Relaxed point defects in Ge2MgLi4Se7 (Cc)

Each is one defect in a periodic cell, named by the atoms that it adds and removes. Nearby atoms may have rearranged, and its site needn't be the most stable one. Unless it was free, the lattice is the bulk crystal's, which may come from another functional.

One Se vacancy (Ge8Li16Mg4Se27, charge +2), loosely relaxed in r2SCAN:
55
Lattice="-8.8528 3.571 -0.1212 0.7787 0 -10.6475 -8.8528 -10.7129 -0.1212" pbc="T T T"
Ge -8.05 -2.455 -10.723
Se -4.947 -6.053 -10.45
Se -5.155 0.945 -10.49
Ge -4.35 -1.188 -10.057
Se -9.973 -8.454 -9.845
Se -9.805 -1.242 -9.744
Ge -13.498 -4.437 -9.569
Li -9.508 -6.02 -9.397
Li -9.46 1.296 -9.379
Se -15.123 -6.068 -9.3
Se -6.226 -2.433 -9.127
Se -11.617 -4.947 -8.383
Li -5.714 -4.82 -8.312
Se -2.759 -1.4 -8.33
Li -5.704 1.996 -8.275
Mg -10.732 -2.551 -7.726
Mg -1.962 0.933 -7.605
Se -7.796 -5.943 -7.532
Se -7.886 1.216 -7.402
Li -7.045 -8.267 -6.903
Li -7.092 -1.116 -6.911
Se -12.754 -8.357 -6.709
Se -3.859 -4.79 -6.62
Li -3.422 -2.314 -6.065
Se -8.91 -9.646 -5.964
Li -12.105 -5.985 -6.024
Se -8.933 -2.613 -5.878
Ge -8.334 -4.886 -5.566
Ge -8.443 2.377 -5.497
Se -14.067 -4.64 -5.305
Se -5.345 -1.043 -5.091
Ge -4.643 -6.011 -4.756
Ge -4.73 1.151 -4.728
Se -10.142 -5.83 -4.413
Se -1.505 -2.143 -4.388
Li -10.047 -0.965 -4.151
Li -9.846 -8.358 -3.964
Se -6.554 -4.805 -3.902
Se -6.665 2.331 -3.822
Li -15.296 -5.864 -3.55
Se -12.033 -9.22 -3.085
Li -6.07 -2.305 -3.05
Se -12.031 -2.099 -3.075
Mg -10.05 -3.687 -2.969
Mg -2.445 -0.898 -2.33
Se -8.333 -1.566 -2.193
Se -8.155 -8.291 -2.062
Li -7.592 0.913 -1.794
Li -7.524 -5.934 -1.647
Se -4.308 -2.394 -1.258
Li -12.716 -8.723 -0.773
Li -12.486 -1.219 -0.739
Se -9.335 2.574 -0.732
Se -9.47 -4.641 -0.645
Ge -8.9 -9.47 -0.247

One Se vacancy (Ge8Li16Mg4Se27, charge -2), relaxed in r2SCAN:
55
Lattice="-8.8528 3.571 -0.1212 0.7787 0 -10.6475 -8.8528 -10.7129 -0.1212" pbc="T T T"
Ge -8.039 -9.515 -10.583
Se -4.911 1.11 -10.392
Li -10.257 -5.873 -10.304
Ge -13.378 -4.721 -10.293
Se -4.759 -5.774 -10.193
Ge -4.335 -1.114 -10.039
Se -9.905 -1.242 -9.872
Se -9.929 -8.375 -9.727
Li -9.474 1.233 -9.368
Se -6.29 -2.241 -9.128
Se -15.416 -6.153 -8.902
Se -11.625 -5.055 -8.455
Li -5.826 -4.721 -8.312
Se -2.737 -1.365 -8.301
Li -5.871 2.177 -8.311
Mg -10.949 -2.705 -7.926
Mg -2.042 1.023 -7.614
Se -7.927 1.145 -7.345
Li -7.229 -8.321 -6.81
Li -7.161 -1.172 -6.843
Se -12.86 -8.338 -6.706
Se -3.959 -4.798 -6.599
Li -12.175 -5.857 -6.158
Se -8.96 -2.765 -6.188
Li -3.359 -2.381 -6.033
Ge -8.164 -5.084 -5.881
Se -9.131 -9.721 -5.801
Ge -8.483 2.329 -5.446
Se -14.212 -4.565 -5.222
Se -5.325 -1.07 -5.106
Se -10.095 -6 -4.678
Ge -4.708 -5.938 -4.662
Ge -4.734 1.144 -4.715
Se -10.282 1.168 -4.443
Li -9.725 -1.373 -4.184
Se -6.601 -4.745 -3.83
Se -6.633 2.411 -3.824
Li -9.743 -8.298 -3.7
Se -11.87 -2.191 -3.138
Li -14.759 -5.772 -3.033
Li -6.164 -2.284 -3.043
Se -3.135 1.325 -2.984
Mg -10.971 -4.592 -2.74
Mg -2.389 -1.017 -2.344
Se -8.174 -1.111 -2.12
Se -8.016 -8.338 -1.811
Se -12.71 -5.994 -1.619
Li -7.431 1.209 -1.573
Li -7.165 -5.91 -1.421
Se -4.351 -2.325 -1.273
Li -12.578 -8.354 -0.871
Li -12.583 -1.204 -0.911
Se -9.205 -4.509 -0.774
Se -9.381 2.578 -0.68
Ge -8.82 -2.264 -0.218

One Se vacancy (Ge8Li16Mg4Se27, charge +1, atomic moments summing to 0.6 μB), loosely relaxed in r2SCAN:
55
Lattice="-8.8528 3.571 -0.1212 0.7787 0 -10.6475 -8.8528 -10.7129 -0.1212" pbc="T T T"
Ge -8.052 -2.442 -10.747
Se -4.822 -6.121 -10.532
Se -5.153 0.984 -10.487
Ge -4.37 -1.157 -10.067
Se -9.972 -8.445 -9.838
Se -9.801 -1.26 -9.726
Se -15.117 -6.155 -9.369
Li -9.427 -6.019 -9.382
Li -9.497 1.292 -9.387
Se -6.238 -2.39 -9.129
Ge -13.676 -4.169 -9.033
Li -5.6 -4.801 -8.498
Se -11.537 -5.022 -8.396
Se -2.785 -1.368 -8.331
Li -5.826 2.103 -8.304
Mg -10.69 -2.691 -7.743
Se -7.649 -5.972 -7.554
Mg -2.017 0.984 -7.629
Se -7.956 1.19 -7.375
Li -7.021 -8.393 -6.97
Li -7.092 -1.11 -6.917
Se -12.827 -8.332 -6.725
Se -3.804 -4.853 -6.645
Li -12.034 -5.948 -6.099
Li -3.454 -2.336 -6.083
Se -8.974 -9.627 -5.969
Se -8.876 -2.661 -5.89
Ge -8.26 -4.939 -5.594
Ge -8.51 2.399 -5.498
Se -14.054 -4.703 -5.279
Se -5.365 -1.023 -5.087
Ge -13.47 -2.492 -4.898
Ge -4.781 1.189 -4.734
Se -10.089 -5.863 -4.456
Se -1.559 -2.133 -4.371
Li -10.076 -0.977 -4.241
Li -9.872 -8.376 -3.94
Se -6.511 -4.848 -3.901
Se -6.722 2.365 -3.825
Li -15.25 -5.817 -3.413
Se -12.089 -9.185 -3.082
Li -6.085 -2.323 -3.058
Se -11.995 -2.142 -3.104
Mg -9.984 -3.702 -3.028
Mg -2.485 -0.859 -2.32
Se -8.335 -1.533 -2.209
Se -8.228 -8.301 -2.045
Li -7.627 0.953 -1.77
Li -7.458 -5.986 -1.545
Se -4.327 -2.375 -1.262
Li -12.732 -8.604 -0.747
Se -9.438 -4.628 -0.68
Li -12.477 -1.226 -0.742
Se -9.394 2.562 -0.74
Ge -8.866 -9.499 -0.18

One Se vacancy (Ge8Li16Mg4Se27, charge -1, atomic moments summing to 0.6 μB), relaxed in r2SCAN:
55
Lattice="-8.8528 3.571 -0.1212 0.7787 0 -10.6475 -8.8528 -10.7129 -0.1212" pbc="T T T"
Ge -8.032 -9.491 -10.698
Se -4.916 1.082 -10.38
Se -4.893 -5.909 -10.293
Li -10.188 -5.907 -10.239
Ge -13.22 -4.685 -10.16
Ge -4.336 -1.139 -10.036
Se -9.923 -1.255 -9.839
Se -9.887 -8.385 -9.728
Li -9.476 1.23 -9.364
Se -15.238 -6.046 -9.105
Se -6.288 -2.295 -9.142
Se -11.547 -4.998 -8.389
Li -5.819 -4.778 -8.317
Se -2.748 -1.401 -8.296
Li -5.813 2.221 -8.309
Mg -10.824 -2.642 -7.79
Mg -2.042 0.982 -7.63
Se -7.877 1.194 -7.378
Li -7.152 -8.334 -6.88
Li -7.127 -1.14 -6.879
Se -12.825 -8.342 -6.697
Se -3.954 -4.812 -6.606
Li -12.195 -5.882 -6.106
Se -8.888 -2.736 -6.106
Li -3.384 -2.381 -6.022
Se -9.063 -9.71 -5.89
Ge -8.204 -5.095 -5.834
Ge -8.47 2.335 -5.463
Se -14.213 -4.575 -5.222
Se -5.335 -1.058 -5.094
Ge -4.723 -5.942 -4.665
Ge -4.736 1.148 -4.708
Se -10.156 -5.96 -4.608
Se -10.279 1.196 -4.464
Li -9.734 -1.351 -4.143
Li -9.806 -8.332 -3.838
Se -6.606 -4.743 -3.829
Se -6.633 2.411 -3.826
Li -14.844 -5.791 -3.073
Se -11.901 -2.173 -3.128
Li -6.172 -2.268 -3.03
Se -3.146 1.351 -2.966
Mg -11.053 -4.562 -2.671
Mg -2.392 -1.011 -2.345
Se -8.192 -1.114 -2.092
Se -8.103 -8.338 -1.947
Li -7.268 -5.953 -1.564
Li -7.418 1.201 -1.574
Se -12.877 -5.929 -1.46
Se -4.347 -2.35 -1.265
Li -12.614 -1.236 -0.876
Li -12.593 -8.381 -0.827
Se -9.235 -4.52 -0.772
Se -9.369 2.582 -0.68
Ge -8.84 -2.275 -0.203

One Li vacancy (Ge8Li15Mg4Se28, charge -1), relaxed in r2SCAN:
55
Lattice="-8.8528 3.571 -0.1212 0.7787 0 -10.6475 -8.8528 -10.7129 -0.1212" pbc="T T T"
Se -4.915 -6.104 -10.386
Se -4.888 1.076 -10.414
Ge -13.144 -4.744 -10.153
Ge -4.325 -1.144 -10.045
Se -9.804 -8.296 -9.787
Se -9.885 -1.244 -9.8
Li -9.45 1.239 -9.368
Se -15.078 -5.975 -9.295
Se -6.226 -2.383 -9.175
Se -11.479 -5.091 -8.552
Li -5.878 -4.987 -8.332
Se -2.726 -1.375 -8.315
Li -5.754 2.254 -8.348
Mg -10.815 -9.691 -7.86
Mg -10.822 -2.717 -7.839
Se -8.031 -5.937 -7.44
Se -7.818 1.182 -7.409
Li -7.08 -8.219 -7.005
Li -7.059 -1.172 -6.936
Se -12.766 -8.343 -6.724
Se -3.938 -4.854 -6.64
Li -12.168 -5.853 -6.218
Li -3.374 -2.392 -6.068
Se -8.957 -9.715 -6.015
Se -8.973 -2.572 -5.985
Ge -8.457 -4.83 -5.494
Ge -8.449 2.333 -5.509
Se -14.185 -4.63 -5.28
Se -5.304 -1.06 -5.107
Ge -4.728 -6.006 -4.733
Ge -4.709 1.155 -4.742
Se -10.293 1.254 -4.494
Se -10.308 -5.855 -4.427
Li -9.849 -8.35 -4.026
Li -9.842 -1.242 -4.012
Se -6.63 2.383 -3.861
Se -6.632 -4.778 -3.83
Li -15.009 -5.773 -3.185
Se -11.995 -9.31 -3.105
Se -11.996 -2.178 -3.106
Li -6.157 -2.25 -3.034
Mg -11.202 -4.542 -2.376
Mg -2.378 -0.966 -2.348
Se -8.208 -8.333 -2.089
Se -8.196 -1.167 -2.079
Li -7.407 1.166 -1.595
Li -7.484 -5.984 -1.539
Se -13.213 -5.917 -1.443
Se -4.321 -2.354 -1.277
Li -12.537 -8.304 -0.788
Li -12.62 -1.24 -0.814
Se -9.339 2.581 -0.697
Se -9.367 -4.567 -0.569
Ge -8.839 -9.451 -0.16
Ge -8.838 -2.346 -0.187

One Mg vacancy (Ge8Li16Mg3Se28, charge -2), relaxed in r2SCAN:
55
Lattice="-8.8528 3.571 -0.1212 0.7787 0 -10.6475 -8.8528 -10.7129 -0.1212" pbc="T T T"
Se -4.967 -6.145 -10.421
Se -4.912 1.066 -10.422
Ge -13.134 -4.766 -10.157
Ge -4.327 -1.16 -10.054
Se -9.876 -8.316 -9.819
Se -9.839 -1.324 -9.743
Li -9.474 1.134 -9.381
Se -15.112 -6 -9.327
Li -9.416 -5.731 -9.326
Se -6.216 -2.392 -9.212
Se -11.625 -5.05 -8.467
Li -5.687 -4.975 -8.272
Se -2.715 -1.347 -8.325
Li -5.739 2.252 -8.346
Mg -10.856 -9.671 -7.824
Se -7.809 -5.979 -7.367
Se -7.803 1.182 -7.414
Li -6.971 -8.284 -6.93
Li -7.151 -1.24 -6.934
Se -12.776 -8.295 -6.693
Se -3.88 -4.812 -6.568
Li -12.2 -5.753 -6.162
Se -9.048 -2.627 -6.08
Li -3.4 -2.409 -6.084
Se -8.95 -9.711 -6.033
Ge -8.445 -4.744 -5.492
Ge -8.455 2.325 -5.521
Se -14.165 -4.576 -5.17
Se -5.318 -1.059 -5.136
Ge -4.711 -5.901 -4.731
Ge -4.733 1.146 -4.749
Se -10.282 -5.892 -4.476
Se -10.291 1.244 -4.514
Li -9.826 -1.315 -4.093
Li -9.87 -8.362 -4.046
Se -6.642 2.394 -3.858
Se -6.656 -4.774 -3.779
Li -15.013 -5.77 -3.161
Se -12.005 -9.343 -3.113
Li -6.144 -2.298 -3.066
Se -11.995 -2.118 -3.059
Mg -11.242 -4.506 -2.503
Mg -2.4 -1.009 -2.368
Se -8.246 -8.36 -2.097
Se -8.149 -1.155 -2.147
Li -7.447 -6.022 -1.609
Li -7.435 1.163 -1.606
Se -13.187 -5.919 -1.463
Se -4.317 -2.386 -1.272
Li -12.602 -8.315 -0.834
Se -9.32 -4.521 -0.757
Li -12.564 -1.284 -0.706
Se -9.385 2.563 -0.69
Ge -8.856 -9.48 -0.166
Ge -8.859 -2.252 -0.222

One Mg vacancy (Ge8Li16Mg3Se28, charge -1, atomic moments summing to 0.6 μB), relaxed in r2SCAN:
55
Lattice="-8.8528 3.571 -0.1212 0.7787 0 -10.6475 -8.8528 -10.7129 -0.1212" pbc="T T T"
Se -4.975 -6.118 -10.453
Se -4.919 1.046 -10.425
Ge -13.157 -4.731 -10.153
Ge -4.314 -1.165 -10.041
Se -9.888 -8.327 -9.809
Se -9.801 -1.313 -9.725
Li -9.456 1.179 -9.366
Se -15.101 -5.979 -9.302
Li -9.423 -5.758 -9.323
Se -6.206 -2.41 -9.193
Se -11.612 -4.86 -8.44
Li -5.749 2.236 -8.355
Li -5.66 -4.968 -8.317
Se -2.717 -1.373 -8.307
Mg -1.999 1.016 -7.696
Se -7.775 -5.969 -7.388
Se -7.815 1.191 -7.41
Li -7.194 -1.223 -6.951
Li -6.984 -8.304 -6.915
Se -12.782 -8.313 -6.713
Se -3.864 -4.833 -6.57
Li -12.192 -5.794 -6.163
Se -9.172 -2.703 -6.239
Li -3.397 -2.386 -6.056
Se -8.953 -9.707 -6.026
Ge -8.447 -4.773 -5.511
Ge -8.457 2.333 -5.515
Se -14.162 -4.59 -5.151
Se -5.363 -1.064 -5.142
Ge -4.747 1.142 -4.76
Ge -4.707 -5.929 -4.712
Se -10.266 -5.901 -4.468
Se -10.293 1.254 -4.502
Li -9.853 -1.285 -4.154
Li -9.871 -8.387 -4.041
Se -6.641 2.391 -3.857
Se -6.636 -4.71 -3.829
Se -12.018 -9.344 -3.127
Li -15.009 -5.803 -3.13
Se -11.98 -2.126 -3.063
Li -6.117 -2.236 -3.027
Mg -11.234 -4.518 -2.485
Mg -2.389 -0.996 -2.35
Se -8.235 -8.348 -2.097
Se -8.205 -1.177 -2.143
Li -7.438 -6.009 -1.654
Li -7.441 1.15 -1.612
Se -13.165 -5.924 -1.411
Se -4.3 -2.395 -1.254
Li -12.605 -8.354 -0.84
Se -9.316 -4.549 -0.735
Li -12.562 -1.287 -0.695
Se -9.366 2.585 -0.679
Ge -8.842 -9.455 -0.161
Ge -8.824 -2.301 -0.201

One Ge vacancy (Ge7Li16Mg4Se28, charge -4), relaxed in r2SCAN:
55
Lattice="-8.8528 3.571 -0.1212 0.7787 0 -10.6475 -8.8528 -10.7129 -0.1212" pbc="T T T"
Se -4.832 0.98 -10.668
Li -8.426 -9.214 -10.588
Se -4.871 -6.077 -10.563
Ge -13.115 -4.731 -10.189
Ge -4.234 -1.164 -10.139
Se -9.808 -1.077 -9.88
Li -9.394 -6.084 -9.538
Li -9.249 1.431 -9.529
Se -10.471 -8.267 -9.301
Se -14.874 -5.949 -9.244
Se -6.166 -2.324 -9.213
Li -13.388 -8.061 -8.976
Se -11.359 -4.747 -8.567
Li -5.584 -4.839 -8.502
Se -2.66 -1.508 -8.376
Mg -10.699 -2.448 -7.866
Se -7.61 -5.945 -7.591
Se -7.663 1.307 -7.477
Mg -1.961 0.823 -7.435
Li -6.948 -1.034 -7.061
Li -6.911 -8.36 -7.035
Se -12.76 -8.528 -6.592
Se -3.847 -4.818 -6.615
Li -12.315 -5.915 -6.543
Se -8.788 -2.552 -6.115
Li -3.373 -2.377 -6.098
Se -8.853 -9.758 -5.883
Ge -8.338 -4.852 -5.699
Ge -8.354 2.252 -5.502
Se -14.145 -4.731 -5.224
Se -5.351 -1.204 -5.147
Se -10.296 -5.846 -4.914
Ge -13.45 -2.584 -4.885
Ge -4.823 1.023 -4.66
Se -10.282 1.175 -4.596
Li -9.816 -1.317 -4.08
Li -9.916 -8.277 -4.035
Se -6.574 -4.879 -3.953
Se -6.656 2.308 -3.786
Se -11.841 -2.475 -3.161
Li -6.136 -2.375 -3.072
Se -3.152 1.217 -3.032
Mg -10.959 -5.203 -2.416
Mg -2.247 -1.094 -2.328
Se -8.12 -1.157 -2.197
Se -9.518 -7.442 -1.747
Li -7.426 -6.172 -1.74
Li -7.597 1.195 -1.581
Se -13.288 -5.891 -1.499
Se -4.288 -2.465 -1.348
Li -12.499 -1.339 -0.963
Li -12.153 -8.169 -0.927
Se -9.302 2.723 -0.816
Se -9.158 -4.484 -0.704
Ge -8.778 -2.233 -0.247

One Ge vacancy (Ge7Li16Mg4Se28, charge -3, atomic moments summing to 0.6 μB), loosely relaxed in r2SCAN:
55
Lattice="-8.8528 3.571 -0.1212 0.7787 0 -10.6475 -8.8528 -10.7129 -0.1212" pbc="T T T"
Li -7.99 -9.377 -10.722
Se -4.846 1.054 -10.566
Se -4.84 -6.093 -10.445
Ge -4.23 -1.128 -10.17
Ge -13.112 -4.763 -10.091
Se -9.795 -1.138 -9.874
Se -10.026 -8.218 -9.696
Li -9.279 1.397 -9.705
Li -9.327 -5.91 -9.351
Se -14.932 -5.882 -9.153
Se -6.128 -2.333 -9.227
Se -2.607 -1.449 -8.46
Li -5.666 2.363 -8.508
Li -5.591 -4.861 -8.415
Se -11.391 -4.842 -8.437
Mg -10.702 -2.502 -7.84
Mg -1.885 0.938 -7.76
Se -7.763 1.235 -7.563
Se -7.607 -5.963 -7.456
Li -6.985 -1.091 -7.086
Li -6.884 -8.341 -6.911
Se -12.731 -8.483 -6.826
Se -3.83 -4.839 -6.568
Li -12.31 -5.94 -6.359
Li -3.316 -2.358 -6.188
Se -8.805 -2.571 -6.057
Se -8.906 -9.748 -6.017
Ge -8.318 -4.842 -5.578
Ge -8.369 2.281 -5.588
Se -5.305 -1.171 -5.254
Se -14.147 -4.739 -5.087
Ge -13.452 -2.574 -4.823
Ge -4.732 1.051 -4.845
Se -10.233 -5.896 -4.729
Se -10.258 1.19 -4.647
Li -9.799 -1.289 -4.051
Li -9.881 -8.393 -4.049
Se -6.58 2.335 -3.969
Se -6.548 -4.862 -3.852
Se -11.826 -2.43 -3.108
Li -6.073 -2.329 -3.132
Se -3.183 1.284 -3.108
Mg -11.094 -5.025 -2.366
Mg -2.219 -1.03 -2.403
Se -8.082 -1.196 -2.193
Se -9.579 -7.489 -1.69
Li -7.461 1.172 -1.7
Li -7.413 -6.177 -1.586
Se -13.364 -5.871 -1.446
Se -4.252 -2.397 -1.383
Se -9.198 2.688 -0.951
Li -12.466 -8.208 -0.896
Li -12.52 -1.296 -0.923
Se -9.189 -4.506 -0.678
Ge -8.744 -2.257 -0.243

One interstitial Se atom (Ge8Li16Mg4Se29, charge -2), loosely relaxed in r2SCAN:
57
Lattice="-8.8528 3.571 -0.1212 0.7787 0 -10.6475 -8.8528 -10.7129 -0.1212" pbc="T T T"
Se -11.203 -2.484 -10.594
Se -4.907 0.987 -10.371
Se -5.826 -6.52 -10.335
Ge -12.737 -4.258 -10.288
Ge -4.105 -1.172 -10.11
Se -9.848 -8.435 -9.91
Li -9.487 -5.929 -9.364
Se -5.738 -2.754 -9.351
Se -15.126 -6.242 -9.301
Li -9.285 1.355 -9.342
Se -8.744 -1.061 -9.195
Li -5.819 -5.158 -8.291
Se -11.642 -5.112 -8.327
Se -2.559 -1.352 -8.328
Li -5.835 2.166 -8.328
Mg -10.673 -2.665 -8.056
Mg -10.784 -9.653 -7.831
Se -7.985 -5.959 -7.318
Se -7.842 1.168 -7.256
Li -7.075 -8.382 -7.192
Li -7.118 -1.317 -7.144
Se -3.872 -4.849 -6.799
Se -12.783 -8.339 -6.729
Li -3.333 -2.395 -6.129
Se -8.987 -9.636 -5.958
Li -12.249 -5.903 -6.008
Se -9.068 -2.561 -5.925
Ge -8.57 -4.782 -5.411
Ge -8.442 2.413 -5.43
Se -14.284 -4.621 -5.339
Se -5.315 -1.082 -5.227
Ge -4.716 -6.007 -4.92
Ge -4.743 1.124 -4.774
Se -10.299 1.284 -4.489
Se -10.363 -5.751 -4.224
Li -9.961 -8.285 -4.017
Se -6.624 -4.767 -3.94
Li -9.948 -1.23 -3.924
Se -6.597 2.393 -3.8
Li -14.873 -5.762 -3.154
Se -12.246 -2.03 -3.168
Se -12.062 -9.297 -3.106
Li -6.015 -2.266 -3.128
Mg -2.288 -0.9 -2.406
Se -8.259 -8.669 -2.22
Se -8.086 -1.291 -2.161
Mg -11.257 -4.194 -2.132
Li -7.654 -6.253 -1.964
Li -7.395 1.059 -1.602
Se -13.097 -5.844 -1.384
Se -4.148 -2.337 -1.374
Li -12.66 -8.298 -0.797
Se -9.342 2.452 -0.752
Li -4.998 -4.675 -0.612
Se -9.16 -4.589 -0.64
Ge -8.726 -9.632 -0.122
Ge -8.458 -2.384 -0.144

One interstitial Se atom (Ge8Li16Mg4Se29, charge -1, atomic moments summing to 0.6 μB), relaxed in r2SCAN:
57
Lattice="-8.8528 3.571 -0.1212 0.7787 0 -10.6475 -8.8528 -10.7129 -0.1212" pbc="T T T"
Se -5.724 -6.376 -10.463
Se -11.386 -2.505 -10.421
Se -4.852 1.042 -10.406
Ge -13.053 -4.602 -10.177
Ge -4.119 -1.129 -10.071
Se -9.778 -8.414 -9.903
Se -15.022 -6.116 -9.355
Se -9.161 -1.139 -9.42
Li -9.326 1.373 -9.367
Li -9.486 -5.904 -9.308
Se -5.895 -2.509 -9.203
Li -5.847 -5.032 -8.36
Se -11.695 -5.256 -8.273
Se -2.575 -1.331 -8.302
Li -5.689 2.211 -8.338
Mg -10.877 -2.807 -7.893
Mg -10.75 -9.648 -7.827
Se -7.765 1.192 -7.393
Se -7.959 -5.965 -7.291
Li -7.022 -8.337 -7.111
Li -7.155 -1.255 -7.093
Se -12.721 -8.34 -6.689
Se -3.938 -4.862 -6.75
Li -3.336 -2.41 -6.119
Se -8.909 -9.692 -6.009
Se -9.084 -2.58 -5.963
Li -12.227 -5.933 -5.89
Ge -8.391 2.348 -5.506
Ge -8.55 -4.783 -5.389
Se -14.261 -4.608 -5.277
Se -5.323 -1.107 -5.23
Ge -4.755 -5.984 -4.846
Ge -4.708 1.084 -4.777
Se -10.248 1.239 -4.543
Li -9.941 -8.317 -4.092
Se -10.316 -5.741 -4.15
Se -6.624 -4.708 -3.893
Li -9.901 -1.249 -3.941
Se -6.574 2.354 -3.855
Li -14.856 -5.841 -3.167
Li -5.978 -2.211 -3.089
Se -12.199 -2.012 -3.138
Se -3.149 1.345 -3.01
Mg -2.238 -0.967 -2.409
Se -8.206 -8.628 -2.275
Se -8.072 -1.259 -2.142
Li -7.775 -6.186 -2.027
Mg -11.301 -4.183 -2.038
Li -7.333 1.093 -1.632
Se -13.091 -5.911 -1.385
Se -4.154 -2.329 -1.306
Li -4.855 -4.75 -1.001
Li -12.557 -8.354 -0.849
Se -9.266 2.486 -0.73
Se -9.187 -4.556 -0.57
Ge -8.707 -9.563 -0.213
Ge -8.496 -2.348 -0.147

One interstitial Li atom (Ge8Li17Mg4Se28, charge +1), relaxed in r2SCAN:
57
Lattice="-8.8528 3.571 -0.1212 0.7787 0 -10.6475 -8.8528 -10.7129 -0.1212" pbc="T T T"
Se -4.897 1.102 -10.422
Se -4.928 -6.105 -10.301
Ge -13.162 -4.774 -10.247
Ge -4.316 -1.111 -10.085
Se -9.905 -1.207 -9.857
Se -9.866 -8.388 -9.772
Li -9.441 1.283 -9.406
Se -15.065 -5.971 -9.295
Li -9.406 -5.911 -9.297
Se -6.271 -2.262 -9.19
Se -11.625 -4.946 -8.423
Li -5.834 -4.6 -8.373
Se -2.751 -1.441 -8.347
Li -5.799 2.189 -8.34
Mg -10.707 -2.576 -7.838
Li -13.789 -3.517 -7.661
Mg -2.047 0.928 -7.692
Se -7.685 -5.995 -7.409
Se -7.878 1.161 -7.412
Li -7.305 -8.442 -6.881
Li -7.001 -1.111 -6.918
Se -12.812 -8.367 -6.745
Se -3.91 -4.866 -6.615
Li -12.173 -5.999 -6.126
Li -3.353 -2.343 -6.053
Se -8.877 -2.625 -6.032
Se -9.104 -9.799 -5.932
Ge -8.372 -4.855 -5.498
Ge -8.494 2.259 -5.484
Se -14.165 -4.63 -5.303
Se -5.291 -1.063 -5.099
Ge -4.702 -6.002 -4.67
Ge -4.722 1.151 -4.734
Se -10.224 -5.922 -4.507
Se -10.314 1.167 -4.462
Li -9.829 -1.301 -4.047
Li -9.834 -8.4 -3.947
Se -6.654 2.36 -3.868
Se -6.591 -4.765 -3.824
Li -15.052 -5.85 -3.209
Se -12.013 -9.29 -3.1
Se -11.977 -2.209 -3.072
Li -6.141 -2.2 -3.031
Mg -11.153 -4.573 -2.474
Mg -2.394 -0.962 -2.38
Se -8.17 -8.26 -2.054
Se -8.208 -1.166 -2.119
Li -7.403 1.161 -1.612
Se -13.163 -5.94 -1.468
Li -7.405 -5.941 -1.536
Se -4.333 -2.346 -1.294
Li -12.573 -8.366 -0.814
Li -12.654 -1.209 -0.818
Se -9.326 2.613 -0.733
Se -9.329 -4.54 -0.641
Ge -8.822 -9.447 -0.183
Ge -8.839 -2.275 -0.208

One interstitial Mg atom (Ge8Li16Mg5Se28, charge +2), relaxed in r2SCAN:
57
Lattice="-8.8528 3.571 -0.1212 0.7787 0 -10.6475 -8.8528 -10.7129 -0.1212" pbc="T T T"
Se -4.869 1.132 -10.416
Ge -13.11 -4.825 -10.316
Se -4.904 -6.135 -10.241
Ge -4.295 -1.082 -10.099
Se -9.891 -1.17 -9.869
Se -9.828 -8.384 -9.708
Li -9.427 1.327 -9.434
Se -15.01 -5.954 -9.276
Li -9.384 -5.917 -9.289
Se -6.272 -2.181 -9.197
Se -11.639 -4.924 -8.409
Se -2.745 -1.462 -8.361
Li -5.849 -4.442 -8.337
Li -5.818 2.141 -8.321
Mg -10.614 -2.559 -7.858
Mg -13.913 -3.522 -7.742
Mg -2.074 0.899 -7.67
Se -7.619 -6.005 -7.426
Se -7.916 1.145 -7.406
Li -7.479 -8.498 -6.872
Li -6.959 -1.077 -6.905
Se -12.824 -8.369 -6.747
Se -3.888 -4.922 -6.607
Li -12.13 -6.054 -6.094
Li -3.317 -2.31 -6.051
Se -8.812 -2.655 -6.035
Se -9.185 -9.855 -5.861
Ge -8.309 -4.871 -5.47
Ge -8.512 2.211 -5.458
Se -14.157 -4.634 -5.337
Se -5.256 -1.059 -5.098
Ge -4.718 1.161 -4.723
Ge -4.668 -6.011 -4.612
Se -10.159 -5.955 -4.514
Se -10.324 1.12 -4.429
Li -9.809 -1.335 -4.048
Li -9.796 -8.424 -3.876
Se -6.665 2.341 -3.861
Se -6.548 -4.759 -3.791
Li -15.086 -5.907 -3.212
Se -12.01 -9.269 -3.089
Se -11.948 -2.252 -3.032
Li -6.115 -2.157 -3.029
Mg -11.077 -4.612 -2.469
Mg -2.383 -0.945 -2.387
Se -8.199 -1.162 -2.131
Se -8.119 -8.215 -2.011
Li -7.374 1.157 -1.603
Se -13.118 -5.988 -1.513
Li -7.4 -5.896 -1.483
Se -4.319 -2.326 -1.299
Li -12.516 -8.398 -0.776
Li -12.643 -1.166 -0.8
Se -9.289 2.65 -0.746
Se -9.318 -4.524 -0.595
Ge -8.807 -9.423 -0.168
Ge -8.827 -2.245 -0.214
